Relaxed surfaces of PrVO3 (Pnma)

Miller indices refer to the conventional cell with roughly a = 5.5 Å, b = 7.9 Å, c = 5.5 Å. A slab's termination, or an adsorbate's site, needn't be the most stable one. Unless it was free, the lattice is the bulk crystal's, which may come from another functional.

A (121) slab with O added as an adsorbate (37 O, 12 Pr and 12 V atoms), relaxed in r2SCAN+U with the first 19 atoms held:
61
Lattice="7.9073 0 0 -0.1858 11.0264 0 0 0 23.5087" pbc="T T F"
O 3.978 1.599 6.78
O -0.03 3.542 6.806
O 4.051 7.127 6.797
O -0.085 9.045 6.818
O 2.053 5.216 7.545
Pr 2.091 2.674 7.722
V 0.116 5.156 7.736
V 3.985 5.509 7.726
V -0.014 10.633 7.728
V 3.915 11.016 7.748
O 6.134 0.164 7.834
Pr 5.962 2.58 7.787
O 1.994 10.536 7.819
Pr 6.03 7.956 7.901
Pr 2.128 8.1 7.865
O 6.008 5.423 7.983
O 3.961 3.715 8.779
O 0.239 6.944 8.846
O 4.244 9.251 8.801
O 0.531 1.388 8.941
O 3.737 6.464 9.44
O 7.654 9.7 9.449
O 3.873 0.909 9.468
O 0.286 4.182 9.457
O 6.042 2.488 10.113
Pr 5.775 10.934 10.427
V 4.12 2.539 10.493
Pr 6.24 5.248 10.534
V 0.058 8.07 10.492
V 4.007 8.086 10.517
O 2.067 8.469 10.462
Pr 1.766 10.909 10.457
V 0.119 2.548 10.576
Pr 2.154 5.157 10.591
O 5.954 7.685 10.554
O 2.167 2.594 10.949
O 4.301 4.207 11.547
O 0.37 6.415 11.524
O 7.854 0.888 11.582
O 4.291 9.629 11.688
O 4.47 1.35 12.091
O 7.543 3.718 12.122
O -0.094 9.182 12.149
O 3.745 6.862 12.306
O 2.007 10.747 12.968
O 2.064 4.864 13.105
V 4.137 5.15 13.119
O 5.994 5.705 13.082
Pr 1.968 8.222 13.105
V 0.13 5.47 13.232
Pr 5.901 8.122 13.153
V 0.009 10.94 13.271
Pr 2.373 2.392 13.384
Pr 6.1 2.286 13.505
V 4.024 10.738 13.48
O 6.025 10.741 13.558
O 0.349 1.534 14.212
O 0.206 7.067 14.15
O 3.922 9.072 14.214
O 4.308 3.865 14.256
O 4.04 1.042 14.559

A (121) slab with O2H added as an adsorbate (1 H, 38 O, 12 Pr and 12 V atoms, net moment 1 μB), relaxed in r2SCAN+U with the first 19 atoms held:
63
Lattice="7.9073 0 0 -0.1858 11.0264 0 0 0 23.5087" pbc="T T F"
O 3.978 1.599 6.78
O -0.03 3.542 6.806
O 4.051 7.127 6.797
O -0.085 9.045 6.818
O 2.053 5.216 7.545
Pr 2.091 2.674 7.722
V 0.116 5.156 7.736
V 3.985 5.509 7.726
V -0.014 10.633 7.728
V 3.915 11.016 7.748
O 6.134 0.164 7.834
Pr 5.962 2.58 7.787
O 1.994 10.536 7.819
Pr 6.03 7.956 7.901
Pr 2.128 8.1 7.865
O 6.008 5.423 7.983
O 3.961 3.715 8.779
O 0.239 6.944 8.846
O 4.244 9.251 8.801
O 0.516 1.386 8.927
O 3.714 6.474 9.421
O 7.636 9.699 9.443
O 3.879 0.893 9.477
O 0.271 4.193 9.458
O 6.034 2.453 10.156
O 2.05 8.483 10.443
Pr 1.767 10.91 10.448
Pr 5.788 10.925 10.414
V 4.096 2.541 10.513
V 0.128 2.555 10.542
V 0.048 8.06 10.474
V 3.988 8.071 10.506
Pr 2.177 5.17 10.634
Pr 6.193 5.229 10.557
O 5.946 7.665 10.56
O 2.148 2.615 10.897
O 4.283 4.205 11.539
O 7.871 0.896 11.567
O 0.366 6.444 11.563
O 4.281 9.63 11.672
O 7.602 3.735 12.108
O -0.125 9.185 12.135
O 4.313 1.327 12.173
O 3.72 6.906 12.234
O 2.001 10.711 12.97
Pr 5.917 8.049 13.102
Pr 1.911 8.18 13.06
O 2.033 4.904 13.186
O 5.992 5.656 13.153
Pr 2.335 2.44 13.34
V 4.078 5.156 13.251
V 0.103 5.475 13.263
V -0.024 10.962 13.266
Pr 6.093 2.357 13.371
V 4.005 10.624 13.381
O 5.948 10.816 13.45
O 0.319 1.524 14.199
O 0.161 7.098 14.162
O 3.922 9.101 14.204
O 4.244 3.603 14.275
O 3.757 0.855 14.792
O 4.871 1.415 15.566
H 4.528 2.327 15.671

A (121) slab with O2H added as an adsorbate (1 H, 38 O, 12 Pr and 12 V atoms, net moment 3 μB), relaxed in r2SCAN+U with the first 19 atoms held:
63
Lattice="7.9073 0 0 -0.1858 11.0264 0 0 0 23.5087" pbc="T T F"
O 3.978 1.599 6.78
O -0.03 3.542 6.806
O 4.051 7.127 6.797
O -0.085 9.045 6.818
O 2.053 5.216 7.545
Pr 2.091 2.674 7.722
V 0.116 5.156 7.736
V 3.985 5.509 7.726
V -0.014 10.633 7.728
V 3.915 11.016 7.748
O 6.134 0.164 7.834
Pr 5.962 2.58 7.787
O 1.994 10.536 7.819
Pr 6.03 7.956 7.901
Pr 2.128 8.1 7.865
O 6.008 5.423 7.983
O 3.961 3.715 8.779
O 0.239 6.944 8.846
O 4.244 9.251 8.801
O 0.528 1.384 8.945
O 3.717 6.465 9.422
O 7.64 9.698 9.44
O 3.879 0.9 9.486
O 0.275 4.186 9.467
O 6.04 2.439 10.141
O 2.047 8.48 10.428
Pr 1.784 10.891 10.434
Pr 5.784 10.914 10.371
V 4.105 2.558 10.532
V 0.048 8.058 10.49
V 3.985 8.067 10.501
V 0.127 2.572 10.556
Pr 6.193 5.254 10.562
O 5.938 7.685 10.552
Pr 2.18 5.174 10.653
O 2.152 2.61 10.954
O 4.295 4.218 11.547
O 7.884 0.865 11.552
O 0.354 6.429 11.555
O 4.241 9.658 11.632
O 7.552 3.725 12.108
O -0.132 9.175 12.138
O 4.378 1.392 12.226
O 3.702 6.912 12.21
O 1.88 10.749 12.994
Pr 1.952 8.214 13.114
V 0.125 0.003 13.181
O 2.026 4.895 13.194
O 5.992 5.675 13.158
Pr 5.884 8.063 13.154
V 4.069 5.19 13.254
V 0.105 5.501 13.278
V 4.005 10.661 13.303
Pr 2.403 2.435 13.431
Pr 6.066 2.468 13.468
O 6.104 10.76 13.468
O 0.315 1.533 14.157
O 0.178 7.098 14.181
O 4.277 3.679 14.294
O 3.93 9.038 14.254
O 3.999 0.95 14.757
H 3.314 10.504 15.836
O 3.225 0.414 15.872

A (121) slab with O2H added as an adsorbate (1 H, 38 O, 12 Pr and 12 V atoms, net moment 1 μB), relaxed in r2SCAN+U with the first 19 atoms held:
63
Lattice="7.9073 0 0 -0.1858 11.0264 0 0 0 23.5087" pbc="T T F"
O 3.978 1.599 6.78
O -0.03 3.542 6.806
O 4.051 7.127 6.797
O -0.085 9.045 6.818
O 2.053 5.216 7.545
Pr 2.091 2.674 7.722
V 0.116 5.156 7.736
V 3.985 5.509 7.726
V -0.014 10.633 7.728
V 3.915 11.016 7.748
O 6.134 0.164 7.834
Pr 5.962 2.58 7.787
O 1.994 10.536 7.819
Pr 6.03 7.956 7.901
Pr 2.128 8.1 7.865
O 6.008 5.423 7.983
O 3.961 3.715 8.779
O 0.239 6.944 8.846
O 4.244 9.251 8.801
O 0.52 1.392 8.931
O 3.73 6.456 9.435
O 7.648 9.701 9.445
O 3.883 0.901 9.495
O 0.267 4.185 9.455
O 6.029 2.468 10.136
Pr 1.759 10.905 10.44
Pr 5.805 10.93 10.413
V 4.103 2.554 10.511
Pr 6.232 5.262 10.533
O 5.954 7.675 10.528
V 0.054 8.069 10.505
V 4.004 8.076 10.501
O 2.062 8.469 10.46
V 0.114 2.559 10.572
Pr 2.138 5.172 10.588
O 2.156 2.627 10.928
O 4.293 4.236 11.546
O 0.353 6.414 11.521
O 7.881 0.894 11.556
O 4.321 9.597 11.648
O 7.549 3.718 12.135
O 4.359 1.458 12.22
O -0.109 9.187 12.154
O 3.743 6.89 12.314
O 2 10.773 12.925
O 2.059 4.89 13.098
V 4.128 5.176 13.12
O 5.99 5.73 13.083
Pr 1.991 8.255 13.139
V 0.116 5.511 13.246
Pr 5.855 8.147 13.167
V 0.003 10.958 13.241
V 4.021 10.739 13.305
Pr 2.322 2.453 13.392
Pr 6.115 2.342 13.542
O 6.006 10.843 13.452
O 0.336 1.543 14.213
O 0.22 7.082 14.17
O 4.297 3.923 14.277
O 3.914 9.087 14.276
O 4.028 1.157 14.71
H 3.719 10.756 15.944
O 3.835 0.692 16.081

A (121) slab with O2H added as an adsorbate (1 H, 38 O, 12 Pr and 12 V atoms, net moment 1 μB), relaxed in r2SCAN+U with the first 19 atoms held:
63
Lattice="7.9073 0 0 -0.1858 11.0264 0 0 0 23.5087" pbc="T T F"
O 3.978 1.599 6.78
O -0.03 3.542 6.806
O 4.051 7.127 6.797
O -0.085 9.045 6.818
O 2.053 5.216 7.545
Pr 2.091 2.674 7.722
V 0.116 5.156 7.736
V 3.985 5.509 7.726
V -0.014 10.633 7.728
V 3.915 11.016 7.748
O 6.134 0.164 7.834
Pr 5.962 2.58 7.787
O 1.994 10.536 7.819
Pr 6.03 7.956 7.901
Pr 2.128 8.1 7.865
O 6.008 5.423 7.983
O 3.961 3.715 8.779
O 0.239 6.944 8.846
O 4.244 9.251 8.801
O 0.517 1.392 8.928
O 3.725 6.465 9.426
O 7.635 9.697 9.438
O 3.882 0.897 9.489
O 0.271 4.196 9.467
O 6.03 2.449 10.158
O 2.051 8.477 10.431
Pr 1.761 10.911 10.433
Pr 5.806 10.929 10.403
V 4.092 2.555 10.523
V 0.052 8.058 10.473
V 3.987 8.066 10.497
V 0.125 2.563 10.562
Pr 2.179 5.167 10.644
Pr 6.193 5.24 10.56
O 5.945 7.683 10.562
O 2.149 2.619 10.937
O 4.285 4.225 11.527
O 7.88 0.892 11.551
O 0.375 6.446 11.566
O 4.257 9.635 11.646
O 7.57 3.729 12.13
O -0.115 9.181 12.126
O 4.302 1.346 12.223
O 3.718 6.932 12.235
O 1.998 10.711 12.929
O 6 5.693 13.135
Pr 5.922 8.072 13.109
Pr 1.918 8.189 13.065
O 2.03 4.907 13.201
V -0.016 10.965 13.247
V 4.09 5.167 13.25
V 0.102 5.487 13.269
V 3.99 10.648 13.278
Pr 2.359 2.443 13.416
Pr 6.092 2.368 13.436
O 5.967 10.804 13.395
O 0.31 1.516 14.21
O 0.161 7.12 14.162
O 3.929 9.182 14.247
O 4.3 3.645 14.253
O 3.942 0.943 14.725
O 3.204 0.442 15.871
H 3.315 10.544 15.88

A (121) slab with O2H added as an adsorbate (1 H, 38 O, 12 Pr and 12 V atoms, net moment 1 μB), relaxed in r2SCAN+U with the first 19 atoms held:
63
Lattice="7.9073 0 0 -0.1858 11.0264 0 0 0 23.5087" pbc="T T F"
O 3.978 1.599 6.78
O -0.03 3.542 6.806
O 4.051 7.127 6.797
O -0.085 9.045 6.818
O 2.053 5.216 7.545
Pr 2.091 2.674 7.722
V 0.116 5.156 7.736
V 3.985 5.509 7.726
V -0.014 10.633 7.728
V 3.915 11.016 7.748
O 6.134 0.164 7.834
Pr 5.962 2.58 7.787
O 1.994 10.536 7.819
Pr 6.03 7.956 7.901
Pr 2.128 8.1 7.865
O 6.008 5.423 7.983
O 3.961 3.715 8.779
O 0.239 6.944 8.846
O 4.244 9.251 8.801
O 0.514 1.388 8.922
O 3.718 6.471 9.423
O 7.635 9.699 9.443
O 3.878 0.894 9.475
O 0.261 4.196 9.458
O 6.031 2.447 10.164
O 2.045 8.478 10.441
Pr 1.772 10.905 10.45
Pr 5.788 10.921 10.416
V 4.091 2.542 10.507
V 0.126 2.555 10.538
V 0.045 8.06 10.475
V 3.985 8.07 10.508
Pr 2.171 5.172 10.631
Pr 6.186 5.231 10.555
O 5.942 7.67 10.566
O 2.145 2.626 10.885
O 4.284 4.202 11.541
O 7.882 0.895 11.561
O 0.36 6.445 11.563
O 4.26 9.637 11.665
O 7.609 3.735 12.108
O -0.13 9.184 12.135
O 4.293 1.323 12.169
O 3.717 6.907 12.234
O 1.989 10.714 12.977
Pr 5.915 8.047 13.106
Pr 1.906 8.181 13.063
O 2.029 4.911 13.185
O 5.986 5.652 13.156
Pr 2.317 2.44 13.332
V 4.069 5.156 13.252
V 0.098 5.475 13.262
V -0.028 10.964 13.264
Pr 6.084 2.36 13.354
V 4 10.632 13.377
O 5.941 10.825 13.429
O 0.305 1.526 14.195
O 0.152 7.101 14.16
O 3.921 9.106 14.198
O 4.231 3.601 14.275
O 3.754 0.864 14.784
O 4.852 1.454 15.558
H 4.521 2.385 15.574

A (121) slab with O2H added as an adsorbate (1 H, 38 O, 12 Pr and 12 V atoms, net moment 1 μB), relaxed in r2SCAN+U with the first 19 atoms held:
63
Lattice="7.9073 0 0 -0.1858 11.0264 0 0 0 23.5087" pbc="T T F"
O 3.978 1.599 6.78
O -0.03 3.542 6.806
O 4.051 7.127 6.797
O -0.085 9.045 6.818
O 2.053 5.216 7.545
Pr 2.091 2.674 7.722
V 0.116 5.156 7.736
V 3.985 5.509 7.726
V -0.014 10.633 7.728
V 3.915 11.016 7.748
O 6.134 0.164 7.834
Pr 5.962 2.58 7.787
O 1.994 10.536 7.819
Pr 6.03 7.956 7.901
Pr 2.128 8.1 7.865
O 6.008 5.423 7.983
O 3.961 3.715 8.779
O 0.239 6.944 8.846
O 4.244 9.251 8.801
O 0.528 1.379 8.943
O 3.725 6.467 9.422
O 7.642 9.7 9.441
O 3.875 0.896 9.476
O 0.273 4.19 9.458
O 6.043 2.437 10.146
O 2.047 8.475 10.43
Pr 1.788 10.883 10.448
Pr 5.765 10.901 10.383
V 4.108 2.543 10.516
V 0.132 2.57 10.534
V 0.047 8.062 10.493
V 3.986 8.072 10.511
Pr 2.181 5.179 10.644
Pr 6.191 5.254 10.557
O 5.939 7.687 10.555
O 2.154 2.612 10.913
O 0.344 6.427 11.549
O 7.87 0.866 11.568
O 4.308 4.186 11.566
O 4.232 9.663 11.658
O 7.603 3.732 12.092
O -0.127 9.188 12.134
O 4.372 1.351 12.184
O 3.707 6.881 12.195
O 1.865 10.747 13.039
Pr 1.96 8.203 13.115
O 2.032 4.906 13.18
O 5.99 5.641 13.176
Pr 5.881 8.061 13.15
V -0.069 11.025 13.195
V 4.067 5.183 13.256
V 0.104 5.498 13.272
Pr 2.364 2.454 13.355
Pr 6.06 2.462 13.38
V 3.989 10.662 13.41
O 6.115 10.74 13.524
O 0.313 1.542 14.138
O 0.183 7.087 14.177
O 3.943 8.964 14.204
O 4.228 3.64 14.31
O 3.782 0.897 14.824
O 4.915 1.466 15.584
H 4.56 2.374 15.698

A (121) slab (36 O, 12 Pr and 12 V atoms), relaxed in r2SCAN+U with the first 19 atoms held:
60
Lattice="7.9073 0 0 -0.1858 11.0264 0 0 0 23.5087" pbc="T T F"
O 3.978 1.599 6.78
O -0.03 3.542 6.806
O 4.051 7.127 6.797
O -0.085 9.045 6.818
O 2.053 5.216 7.545
Pr 2.091 2.674 7.722
V 0.116 5.156 7.736
V 3.985 5.509 7.726
V -0.014 10.633 7.728
V 3.915 11.016 7.748
O 6.134 0.164 7.834
Pr 5.962 2.58 7.787
O 1.994 10.536 7.819
Pr 6.03 7.956 7.901
Pr 2.128 8.1 7.865
O 6.008 5.423 7.983
O 3.961 3.715 8.779
O 0.239 6.944 8.846
O 4.244 9.251 8.801
O 0.496 1.387 8.906
O 3.708 6.475 9.407
O 7.65 9.698 9.447
O 3.875 0.894 9.479
O 0.223 4.201 9.451
O 6.02 2.419 10.204
Pr 5.82 10.914 10.4
V 0.124 2.551 10.503
V 4.071 2.552 10.504
Pr 6.173 5.25 10.542
O 5.931 7.666 10.548
V 0.029 8.063 10.506
V 3.981 8.064 10.505
O 2.031 8.459 10.464
Pr 1.797 10.874 10.468
Pr 2.148 5.214 10.612
O 2.129 2.688 10.805
O 4.274 4.213 11.527
O 0.028 0.902 11.558
O 0.314 6.429 11.564
O 4.243 9.663 11.59
O 7.661 3.718 12.103
O 4.165 1.394 12.23
O 3.72 6.879 12.208
O 7.725 9.184 12.162
O 1.952 10.697 13.036
Pr 5.841 8.021 13.143
Pr 1.935 8.169 13.113
Pr 2.174 2.53 13.222
O 2.017 4.947 13.18
O 5.969 5.587 13.195
Pr 6.054 2.43 13.273
V 4.048 5.109 13.267
V 0.072 5.495 13.284
V 3.972 10.621 13.277
V -0.058 10.974 13.274
O 5.906 10.926 13.435
O 0.264 1.561 14.205
O 4.167 3.503 14.23
O 0.14 7.084 14.196
O 3.924 9.001 14.204

A (121) slab with CO added as an adsorbate (1 C, 37 O, 12 Pr and 12 V atoms), relaxed in r2SCAN+U with the first 19 atoms held:
62
Lattice="7.9073 0 0 -0.1858 11.0264 0 0 0 23.5087" pbc="T T F"
O 3.978 1.599 6.78
O -0.03 3.542 6.806
O 4.051 7.127 6.797
O -0.085 9.045 6.818
O 2.053 5.216 7.545
Pr 2.091 2.674 7.722
V 0.116 5.156 7.736
V 3.985 5.509 7.726
V -0.014 10.633 7.728
V 3.915 11.016 7.748
O 6.134 0.164 7.834
Pr 5.962 2.58 7.787
O 1.994 10.536 7.819
Pr 6.03 7.956 7.901
Pr 2.128 8.1 7.865
O 6.008 5.423 7.983
O 3.961 3.715 8.779
O 0.239 6.944 8.846
O 4.244 9.251 8.801
O 0.483 1.393 8.893
O 3.73 6.455 9.42
O 7.653 9.695 9.446
O 3.877 0.892 9.478
O 0.192 4.206 9.451
O 6.007 2.41 10.226
Pr 5.82 10.908 10.405
V 0.115 2.549 10.49
V 4.059 2.553 10.502
Pr 6.125 5.243 10.544
V 0.023 8.056 10.504
V 3.976 8.062 10.505
O 2.028 8.439 10.456
Pr 1.811 10.862 10.474
Pr 2.138 5.212 10.606
O 5.92 7.674 10.555
O 2.119 2.697 10.769
O 0.053 0.894 11.54
O 4.258 4.182 11.58
O 0.294 6.422 11.558
O 4.208 9.67 11.576
O 7.666 3.704 12.101
O 4.115 1.383 12.229
O 3.719 6.863 12.199
O 7.72 9.171 12.162
O 1.931 10.678 13.047
O 2.003 4.948 13.15
Pr 5.834 8.023 13.149
Pr 1.925 8.164 13.117
Pr 6.013 2.444 13.239
Pr 2.148 2.539 13.193
O 5.963 5.575 13.164
V 4.019 5.18 13.343
V 0.051 5.484 13.267
V 3.954 10.621 13.267
V -0.072 10.984 13.265
O 5.89 10.93 13.385
O 0.235 1.569 14.184
O 4.143 3.498 14.212
O 0.127 7.069 14.193
O 3.92 9.004 14.201
C 3.79 6.009 15.232
O 3.637 6.238 16.334

A (121) slab with CO added as an adsorbate (1 C, 37 O, 12 Pr and 12 V atoms), relaxed in r2SCAN+U with the first 19 atoms held:
62
Lattice="7.9073 0 0 -0.1858 11.0264 0 0 0 23.5087" pbc="T T F"
O 3.978 1.599 6.78
O -0.03 3.542 6.806
O 4.051 7.127 6.797
O -0.085 9.045 6.818
O 2.053 5.216 7.545
Pr 2.091 2.674 7.722
V 0.116 5.156 7.736
V 3.985 5.509 7.726
V -0.014 10.633 7.728
V 3.915 11.016 7.748
O 6.134 0.164 7.834
Pr 5.962 2.58 7.787
O 1.994 10.536 7.819
Pr 6.03 7.956 7.901
Pr 2.128 8.1 7.865
O 6.008 5.423 7.983
O 3.961 3.715 8.779
O 0.239 6.944 8.846
O 4.244 9.251 8.801
O 0.503 1.389 8.904
O 3.723 6.47 9.413
O 7.64 9.7 9.447
O 3.876 0.888 9.483
O 0.225 4.202 9.452
O 6.019 2.416 10.201
O 2.034 8.459 10.442
Pr 5.796 10.899 10.424
V 0.122 2.55 10.502
V 4.075 2.548 10.502
Pr 6.173 5.254 10.544
V 0.032 8.063 10.498
V 3.98 8.069 10.506
Pr 1.787 10.877 10.457
Pr 2.154 5.209 10.612
O 5.931 7.678 10.555
O 2.132 2.678 10.819
O 0.02 0.898 11.547
O 4.282 4.203 11.531
O 0.322 6.429 11.557
O 4.228 9.637 11.644
O 7.649 3.715 12.1
O 4.186 1.373 12.221
O 3.716 6.87 12.207
O 7.747 9.181 12.151
O 1.956 10.701 13.005
Pr 5.834 8.047 13.129
Pr 1.945 8.179 13.094
Pr 2.195 2.52 13.233
O 2.018 4.93 13.174
O 5.975 5.605 13.182
Pr 6.059 2.433 13.275
V 4.054 5.117 13.259
V 0.073 5.504 13.28
V -0.055 10.969 13.254
V 3.96 10.687 13.356
O 5.918 10.883 13.379
O 0.264 1.545 14.197
O 4.184 3.512 14.227
O 0.154 7.093 14.184
O 3.919 9.004 14.2
C 3.944 0.466 15.246
O 3.869 0.668 16.363

A (121) slab with CO added as an adsorbate (1 C, 37 O, 12 Pr and 12 V atoms), relaxed in r2SCAN+U with the first 19 atoms held:
62
Lattice="7.9073 0 0 -0.1858 11.0264 0 0 0 23.5087" pbc="T T F"
O 3.978 1.599 6.78
O -0.03 3.542 6.806
O 4.051 7.127 6.797
O -0.085 9.045 6.818
O 2.053 5.216 7.545
Pr 2.091 2.674 7.722
V 0.116 5.156 7.736
V 3.985 5.509 7.726
V -0.014 10.633 7.728
V 3.915 11.016 7.748
O 6.134 0.164 7.834
Pr 5.962 2.58 7.787
O 1.994 10.536 7.819
Pr 6.03 7.956 7.901
Pr 2.128 8.1 7.865
O 6.008 5.423 7.983
O 3.961 3.715 8.779
O 0.239 6.944 8.846
O 4.244 9.251 8.801
O 0.492 1.392 8.907
O 3.708 6.474 9.407
O 7.654 9.7 9.447
O 3.875 0.894 9.481
O 0.215 4.205 9.455
O 6.019 2.421 10.208
Pr 5.821 10.915 10.4
V 0.122 2.551 10.499
V 4.069 2.555 10.503
Pr 6.168 5.258 10.545
O 5.929 7.673 10.541
V 0.028 8.056 10.509
V 3.98 8.067 10.503
O 2.029 8.452 10.463
Pr 1.8 10.871 10.47
Pr 2.132 5.229 10.609
O 2.125 2.69 10.805
O 4.264 4.216 11.518
O 0.031 0.906 11.558
O 0.298 6.438 11.592
O 4.236 9.668 11.584
O 7.664 3.72 12.116
O 4.166 1.395 12.233
O 3.717 6.88 12.201
O 7.727 9.189 12.157
O 1.951 10.695 13.033
O 5.963 5.598 13.14
Pr 5.849 8.022 13.132
Pr 1.922 8.154 13.103
Pr 2.179 2.523 13.215
O 2.015 4.955 13.155
V 4.042 5.116 13.247
Pr 6.056 2.422 13.285
V 0.053 5.419 13.34
V 3.969 10.611 13.279
V -0.058 10.97 13.27
O 5.906 10.917 13.434
O 0.27 1.549 14.205
O 4.171 3.516 14.223
O 0.119 7.088 14.165
O 3.919 8.994 14.198
C 7.769 4.605 15.226
O 7.676 4.362 16.332

A (121) slab with H2O added as an adsorbate (2 H, 37 O, 12 Pr and 12 V atoms), relaxed in r2SCAN+U with the first 19 atoms held:
63
Lattice="7.9073 0 0 -0.1858 11.0264 0 0 0 23.5087" pbc="T T F"
O 3.978 1.599 6.78
O -0.03 3.542 6.806
O 4.051 7.127 6.797
O -0.085 9.045 6.818
O 2.053 5.216 7.545
Pr 2.091 2.674 7.722
V 0.116 5.156 7.736
V 3.985 5.509 7.726
V -0.014 10.633 7.728
V 3.915 11.016 7.748
O 6.134 0.164 7.834
Pr 5.962 2.58 7.787
O 1.994 10.536 7.819
Pr 6.03 7.956 7.901
Pr 2.128 8.1 7.865
O 6.008 5.423 7.983
O 3.961 3.715 8.779
O 0.239 6.944 8.846
O 4.244 9.251 8.801
O 0.483 1.396 8.904
O 3.705 6.466 9.406
O 7.65 9.706 9.45
O 3.881 0.891 9.481
O 0.192 4.213 9.46
O 6.014 2.407 10.237
Pr 5.831 10.913 10.425
V 0.118 2.549 10.496
V 4.057 2.553 10.503
Pr 6.15 5.258 10.539
O 5.923 7.668 10.527
V 0.021 8.062 10.499
V 3.974 8.06 10.488
O 2.023 8.455 10.457
Pr 1.799 10.883 10.469
Pr 2.139 5.218 10.612
O 2.117 2.712 10.769
O 4.271 4.215 11.522
O 0.067 0.939 11.588
O 0.307 6.436 11.584
O 4.225 9.645 11.583
O 7.676 3.724 12.139
O 7.703 9.16 12.14
O 4.079 1.392 12.22
O 3.722 6.873 12.197
O 1.933 10.666 13.006
Pr 5.784 8.052 13.132
Pr 1.958 8.173 13.086
Pr 6.05 2.379 13.248
Pr 2.09 2.501 13.203
O 2.01 4.935 13.182
O 5.97 5.605 13.203
V 3.929 10.637 13.24
V 4.042 5.074 13.275
V 0.059 5.46 13.267
V -0.084 10.866 13.3
O 5.858 10.943 13.288
O 0.217 1.526 14.224
O 4.157 3.476 14.217
O 3.905 9.013 14.202
O 0.183 7.058 14.273
H -0.007 8.275 14.819
O 7.728 9.357 14.912
H 7.685 9.636 15.831

A (121) slab with H2O added as an adsorbate (2 H, 37 O, 12 Pr and 12 V atoms), relaxed in r2SCAN+U with the first 19 atoms held:
63
Lattice="7.9073 0 0 -0.1858 11.0264 0 0 0 23.5087" pbc="T T F"
O 3.978 1.599 6.78
O -0.03 3.542 6.806
O 4.051 7.127 6.797
O -0.085 9.045 6.818
O 2.053 5.216 7.545
Pr 2.091 2.674 7.722
V 0.116 5.156 7.736
V 3.985 5.509 7.726
V -0.014 10.633 7.728
V 3.915 11.016 7.748
O 6.134 0.164 7.834
Pr 5.962 2.58 7.787
O 1.994 10.536 7.819
Pr 6.03 7.956 7.901
Pr 2.128 8.1 7.865
O 6.008 5.423 7.983
O 3.961 3.715 8.779
O 0.239 6.944 8.846
O 4.244 9.251 8.801
O 0.496 1.377 8.907
O 0.225 4.2 9.448
O 3.688 6.486 9.4
O 3.879 0.881 9.479
O 7.652 9.701 9.454
O 6.02 2.419 10.192
Pr 5.813 10.912 10.399
V 0.121 2.546 10.494
V 4.071 2.545 10.485
Pr 6.18 5.25 10.547
O 5.933 7.652 10.53
V 0.03 8.055 10.506
V 3.98 8.063 10.51
O 2.031 8.471 10.471
Pr 1.787 10.876 10.47
Pr 2.134 5.224 10.611
O 2.127 2.671 10.782
O 4.271 4.194 11.515
O 0.016 0.913 11.583
O 0.315 6.46 11.593
O 4.292 9.636 11.617
O 7.655 3.708 12.081
O 4.172 1.361 12.204
O 3.7 6.869 12.204
O 7.711 9.204 12.187
O 1.945 10.695 13.048
O 2.028 4.915 13.127
O 5.948 5.575 13.131
Pr 5.859 7.979 13.148
Pr 1.888 8.12 13.125
Pr 2.229 2.501 13.183
V 4.038 5.11 13.236
Pr 6.022 2.448 13.255
V 0.066 5.374 13.311
V 3.974 10.581 13.3
V -0.073 10.957 13.278
O 5.911 10.936 13.502
O 4.15 3.488 14.215
O 0.114 7.046 14.208
O 3.911 8.973 14.214
O 0.304 1.582 14.277
H 0.089 2.868 14.861
O 7.684 3.886 14.933
H 7.623 4.184 15.844

A (121) slab with H2O added as an adsorbate (2 H, 37 O, 12 Pr and 12 V atoms), relaxed in r2SCAN+U with the first 19 atoms held:
63
Lattice="7.9073 0 0 -0.1858 11.0264 0 0 0 23.5087" pbc="T T F"
O 3.978 1.599 6.78
O -0.03 3.542 6.806
O 4.051 7.127 6.797
O -0.085 9.045 6.818
O 2.053 5.216 7.545
Pr 2.091 2.674 7.722
V 0.116 5.156 7.736
V 3.985 5.509 7.726
V -0.014 10.633 7.728
V 3.915 11.016 7.748
O 6.134 0.164 7.834
Pr 5.962 2.58 7.787
O 1.994 10.536 7.819
Pr 6.03 7.956 7.901
Pr 2.128 8.1 7.865
O 6.008 5.423 7.983
O 3.961 3.715 8.779
O 0.239 6.944 8.846
O 4.244 9.251 8.801
O 0.486 1.385 8.892
O 0.221 4.199 9.448
O 3.7 6.483 9.402
O 7.638 9.698 9.444
O 3.886 0.875 9.495
O 6.014 2.424 10.218
Pr 5.819 10.896 10.403
V 0.124 2.544 10.495
V 4.064 2.556 10.499
Pr 6.151 5.229 10.545
O 5.931 7.648 10.54
V 0.018 8.064 10.502
V 3.981 8.067 10.507
O 2.026 8.483 10.465
Pr 1.771 10.887 10.46
Pr 2.155 5.21 10.61
O 2.126 2.666 10.787
O 0.013 0.887 11.538
O 4.242 4.176 11.566
O 0.341 6.445 11.559
O 4.277 9.625 11.66
O 7.72 3.699 12.097
O 3.717 6.911 12.173
O 7.694 9.176 12.175
O 4.136 1.393 12.254
O 6.019 5.535 13.047
O 1.939 10.681 13.028
Pr 1.879 8.138 13.085
Pr 2.174 2.619 13.23
O 2.002 4.987 13.174
Pr 5.833 7.935 13.175
V 3.968 10.739 13.221
Pr 6.037 2.511 13.273
V 4.036 5.218 13.334
V 0.074 5.483 13.254
V -0.071 11.007 13.273
O 5.878 10.982 13.461
O 0.269 1.594 14.187
O 0.083 7.082 14.177
O 4.186 3.517 14.261
O 3.852 9.093 14.345
O 4.128 6.629 14.849
H 3.905 8.287 14.918
H 4.299 6.194 15.689
